Relaxed structures: R-3m SrNiF6(10-10) on Fm-3m KBr(110)

2 cells of SrNiF6(10-10) on 3 of KBr(110), with [0001] along [001]; the film is strained by −0.9% and −1.4% in the plane and +1.4% along its normal. The learned potential PET-MAD placed the film on the substrate, for up to three pairs of terminations. DFT then relaxed up to 6 Å on each side of the interface, with the rest of the substrate held and the rest of the film rigid, and the same atoms of each slab alone.

The interface (24 Br, 108 F, 24 K, 18 Ni and 18 Sr atoms), relaxed in r2SCAN+rVV10:
192
Lattice="0 6.5452 0 -13.8845 0 0 0 0 50.4" pbc="T T F"
Br -11.559 6.542 6.622
Br -6.931 6.542 6.622
Br -2.302 6.542 6.622
K -11.577 3.267 6.685
K -6.949 3.267 6.685
K -2.32 3.267 6.685
K -13.879 0 8.857
K -9.251 0 8.857
K -4.623 0 8.857
Br -9.259 3.275 8.892
Br -4.631 3.275 8.892
Br -0.003 3.275 8.892
Br -11.57 0 11.219
Br -6.942 0 11.219
Br -2.314 0 11.219
K -11.57 3.273 11.219
K -6.942 3.273 11.219
K -2.314 3.273 11.219
K -9.256 0 13.533
K -4.628 0 13.533
K 0 0 13.533
Br -9.256 3.273 13.533
Br -4.628 3.273 13.533
Br 0 3.273 13.533
Br -11.57 0 15.847
Br -6.942 0 15.847
Br -2.314 0 15.847
K -11.57 3.273 15.847
K -6.942 3.273 15.847
K -2.314 3.273 15.847
K -9.256 0 18.161
K -4.628 0 18.161
K 0 0 18.161
Br -9.256 3.273 18.161
Br -4.628 3.273 18.161
Br 0 3.273 18.161
Br -2.32 0.013 20.363
K -2.327 3.283 20.445
Br -11.505 0.005 20.498
Br -6.999 0.006 20.487
K -11.432 3.275 20.665
K -7.078 3.277 20.676
K -4.586 0.018 22.583
K -0.051 6.529 22.563
Br -0.054 3.321 22.74
Br -4.582 3.325 22.778
Br -9.252 3.28 23.247
K -9.307 6.53 23.808
F -6.051 1.21 24.32
F -12.653 1.263 24.344
F -11.542 5.569 24.91
F -7.137 5.532 24.962
F -4.732 5.636 24.994
F -0.062 5.678 25.034
Ni -12.669 0.14 25.73
Ni -5.981 0.112 25.723
Sr -12.762 3.442 25.845
Sr -5.897 3.414 25.83
F -11.346 1.169 26.376
F -7.28 1.152 26.406
F -4.739 1.219 26.415
F -2.413 5.672 26.386
F -13.882 1.235 26.477
F -9.354 5.677 26.462
F -3.604 3.461 26.94
F -1.187 3.47 26.893
F -10.541 3.48 27.035
F -8.13 3.482 26.994
F -12.681 5.601 27.155
F -5.913 5.592 27.154
Ni -2.384 4.513 27.707
Ni -9.324 4.526 27.795
Sr -2.392 1.202 27.876
Sr -9.33 1.221 27.965
F -12.827 3.384 28.464
F -5.856 3.38 28.463
F -3.593 5.524 28.519
F -1.146 5.532 28.467
F -10.525 5.539 28.603
F -8.096 5.545 28.554
F -11.61 1.238 29.13
F -4.641 1.236 29.145
F -2.353 3.387 29.091
F -7.075 1.25 29.151
F -0.16 1.25 29.168
F -9.297 3.41 29.18
Ni -12.807 2.309 29.877
Ni -5.853 2.309 29.876
Sr -12.812 5.581 29.874
Sr -5.855 5.579 29.874
F -9.346 1.222 30.532
F -2.405 1.217 30.528
F -11.564 3.363 30.582
F -7.059 3.371 30.619
F -4.622 3.363 30.582
F -0.116 3.371 30.619
F -10.577 5.629 31.217
F -8.14 5.616 31.185
F -3.635 5.629 31.217
F -1.198 5.616 31.185
F -12.819 1.251 31.289
F -5.877 1.251 31.289
Ni -9.335 0.132 31.931
Ni -2.393 0.132 31.931
Sr -9.332 3.404 31.934
Sr -2.39 3.404 31.934
F -8.093 1.182 32.644
F -1.151 1.182 32.644
F -12.796 5.562 32.574
F -5.853 5.562 32.574
F -10.53 1.189 32.681
F -3.588 1.189 32.681
F -11.612 3.434 33.247
F -4.669 3.434 33.247
F -7.106 3.447 33.279
F -0.164 3.447 33.279
F -9.348 5.615 33.351
F -2.405 5.615 33.351
Sr -12.804 1.222 33.996
Sr -5.861 1.222 33.996
Ni -12.807 4.495 33.993
Ni -5.864 4.495 33.993
F -9.324 3.381 34.637
F -2.382 3.381 34.637
F -11.564 5.545 34.706
F -4.622 5.545 34.706
F -7.059 5.553 34.743
F -0.116 5.553 34.743
F -10.577 1.266 35.341
F -8.14 1.253 35.309
F -3.635 1.266 35.341
F -1.198 1.253 35.309
F -12.819 3.433 35.413
F -5.877 3.433 35.413
Ni -9.335 2.314 36.055
Ni -2.393 2.314 36.055
Sr -9.332 5.585 36.059
Sr -2.39 5.585 36.059
F -12.796 1.199 36.699
F -5.853 1.199 36.699
F -10.53 3.371 36.805
F -8.093 3.363 36.769
F -3.588 3.371 36.805
F -1.151 3.363 36.769
F -11.612 5.616 37.372
F -7.106 5.629 37.403
F -4.669 5.616 37.372
F -0.164 5.629 37.403
F -9.348 1.251 37.476
F -2.405 1.251 37.476
Ni -12.812 0.133 38.114
Ni -5.87 0.133 38.114
Sr -12.811 3.397 38.129
Sr -5.868 3.397 38.129
F -11.588 1.182 38.851
F -7.078 1.194 38.863
F -4.646 1.182 38.851
F -0.135 1.194 38.863
F -9.372 5.624 38.859
F -2.43 5.624 38.859
F -8.144 3.479 39.441
F -1.202 3.479 39.441
F -10.592 3.48 39.493
F -3.65 3.48 39.493
F -12.804 5.596 39.521
F -5.862 5.596 39.521
Sr -9.344 1.261 40.166
Sr -2.402 1.261 40.166
Ni -9.35 4.493 40.245
Ni -2.408 4.493 40.245
F -12.848 3.335 40.896
F -5.906 3.335 40.896
F -8.132 5.529 41.014
F -1.19 5.529 41.014
F -10.536 5.532 41.063
F -3.593 5.532 41.063
F -11.571 1.229 41.605
F -7.164 1.234 41.648
F -4.629 1.229 41.605
F -0.222 1.234 41.648
F -9.327 3.357 41.586
F -2.385 3.357 41.586
Sr -12.818 5.535 42.109
Sr -5.876 5.535 42.109
Ni -12.824 2.288 42.355
Ni -5.881 2.288 42.355
F -11.611 3.359 43.038
F -4.668 3.359 43.038
F -7.056 3.375 43.085
F -0.114 3.375 43.085
F -12.81 1.157 43.713
F -5.867 1.157 43.713

The strained slab of R-3m SrNiF6(10-10) alone (108 F, 18 Ni and 18 Sr atoms), relaxed in r2SCAN+rVV10:
144
Lattice="0 6.5452 0 -13.8845 0 0 0 0 33.6" pbc="T T F"
F -12.886 1.287 7.132
F -5.914 1.283 7.142
F -11.652 5.628 7.73
F -4.694 5.621 7.754
F -7.082 5.625 7.859
F -0.153 5.622 7.854
Ni -12.812 0.162 8.492
Ni -5.857 0.161 8.504
Sr -12.811 3.463 8.703
Sr -5.861 3.462 8.711
F -11.524 1.239 9.154
F -4.572 1.235 9.175
F -9.401 5.648 9.232
F -2.449 5.648 9.242
F -7.089 1.23 9.271
F -0.154 1.227 9.271
F -8.154 3.48 9.727
F -1.21 3.476 9.737
F -10.562 3.469 9.82
F -3.617 3.471 9.832
F -12.733 5.655 9.943
F -5.793 5.655 9.957
Sr -9.338 1.206 10.629
Sr -2.392 1.206 10.642
Ni -9.334 4.514 10.563
Ni -2.386 4.514 10.573
F -12.824 3.392 11.272
F -5.884 3.391 11.273
F -8.088 5.535 11.291
F -1.137 5.532 11.299
F -10.522 5.524 11.392
F -3.573 5.527 11.4
F -11.601 1.248 11.932
F -4.658 1.247 11.936
F -9.278 3.377 11.938
F -2.334 3.378 11.95
F -7.093 1.258 11.97
F -0.15 1.258 11.971
Ni -12.803 2.31 12.68
Ni -5.861 2.31 12.68
Sr -12.805 5.589 12.656
Sr -5.865 5.59 12.655
F -9.349 1.209 13.329
F -2.406 1.21 13.329
F -11.564 3.361 13.383
F -7.059 3.369 13.42
F -4.622 3.361 13.383
F -0.116 3.369 13.42
F -10.577 5.627 14.017
F -8.14 5.614 13.986
F -3.635 5.627 14.017
F -1.198 5.614 13.986
F -12.819 1.249 14.09
F -5.876 1.249 14.09
Ni -9.335 0.13 14.731
Ni -2.393 0.13 14.731
Sr -9.332 3.401 14.735
Sr -2.39 3.401 14.735
F -8.093 1.179 15.445
F -1.151 1.179 15.445
F -12.795 5.56 15.375
F -5.853 5.56 15.375
F -10.53 1.187 15.482
F -3.587 1.187 15.482
F -11.612 3.432 16.048
F -4.669 3.432 16.048
F -7.106 3.445 16.079
F -0.164 3.445 16.079
F -9.348 5.613 16.152
F -2.405 5.613 16.152
Sr -12.803 1.22 16.797
Sr -5.861 1.22 16.797
Ni -12.806 4.493 16.793
Ni -5.864 4.493 16.793
F -9.324 3.379 17.437
F -2.382 3.379 17.437
F -11.564 5.543 17.507
F -4.622 5.543 17.507
F -7.059 5.551 17.544
F -0.116 5.551 17.544
F -10.577 1.263 18.141
F -8.14 1.251 18.11
F -3.635 1.263 18.141
F -1.198 1.251 18.11
F -12.819 3.431 18.214
F -5.876 3.431 18.214
Ni -9.335 2.312 18.856
Ni -2.393 2.312 18.856
Sr -9.332 5.583 18.859
Sr -2.39 5.583 18.859
F -12.795 1.197 19.499
F -5.853 1.197 19.499
F -10.53 3.369 19.606
F -8.093 3.361 19.569
F -3.587 3.369 19.606
F -1.151 3.361 19.569
F -11.612 5.614 20.172
F -7.106 5.627 20.204
F -4.669 5.614 20.172
F -0.164 5.627 20.204
F -9.348 1.249 20.276
F -2.405 1.249 20.276
Ni -12.812 0.131 20.914
Ni -5.87 0.131 20.914
Sr -12.811 3.395 20.929
Sr -5.868 3.395 20.929
F -11.588 1.18 21.651
F -7.078 1.192 21.664
F -4.646 1.18 21.651
F -0.135 1.192 21.664
F -9.372 5.622 21.659
F -2.43 5.622 21.659
F -8.144 3.477 22.241
F -1.202 3.477 22.241
F -10.592 3.478 22.294
F -3.65 3.478 22.294
F -12.804 5.594 22.321
F -5.862 5.594 22.321
Sr -9.344 1.259 22.966
Sr -2.402 1.259 22.966
Ni -9.35 4.491 23.045
Ni -2.408 4.491 23.045
F -12.848 3.333 23.697
F -5.905 3.333 23.697
F -8.132 5.527 23.814
F -1.19 5.527 23.814
F -10.535 5.53 23.863
F -3.593 5.53 23.863
F -11.571 1.227 24.406
F -7.164 1.232 24.449
F -4.629 1.227 24.406
F -0.222 1.232 24.449
F -9.327 3.355 24.386
F -2.385 3.355 24.386
Sr -12.818 5.533 24.909
Sr -5.876 5.533 24.909
Ni -12.824 2.286 25.156
Ni -5.881 2.286 25.156
F -11.61 3.357 25.838
F -4.668 3.357 25.838
F -7.056 3.373 25.886
F -0.114 3.373 25.886
F -12.809 1.155 26.513
F -5.867 1.155 26.513
